Relaxed structures from a DFT study of gaseous Sb(vinyl)3; name: trivinylantimony

They can include metastable forms and fragments. An ion may have rearranged or come apart. Learned potentials proposed many of the starting structures.

The neutral form of Sb(vinyl)3 (6 C, 9 H and 1 Sb atoms, singlet), relaxed in ωB97X-D3(BJ):
16
pbc="F F F"
Sb 0.337 0.753 0.7
C 3.184 0.008 -0.085
C 1.904 -0.351 -0.212
H 3.999 -0.562 -0.55
H 3.481 0.893 0.493
H 1.645 -1.245 -0.794
C -1.604 1.9 -1.345
C -0.918 0.806 -1.007
H -1.547 2.823 -0.755
H -2.256 1.93 -2.227
H -1.002 -0.1 -1.621
C -1.846 -1.343 1.272
C -0.596 -0.962 1.544
H -2.473 -0.799 0.556
H -2.302 -2.217 1.754
H -0.008 -1.533 2.275

The cation of Sb(vinyl)3 (6 C, 9 H and 1 Sb atoms, charge +1, doublet), relaxed in ωB97X-D3(BJ):
16
pbc="F F F"
Sb 0.326 1.472 0.598
C 1.823 -0.14 0.104
C 0.652 -0.933 0.221
H 2.222 0.069 -0.894
H 2.55 -0.153 0.923
H 0.068 -1.135 -0.686
C -1.323 2.605 -1.603
C -0.348 1.714 -1.356
H -1.81 3.182 -0.807
H -1.678 2.798 -2.621
H 0.115 1.158 -2.18
C -0.899 -2.337 1.491
C 0.205 -1.553 1.445
H -1.514 -2.511 0.602
H -1.202 -2.833 2.417
H 0.812 -1.403 2.346
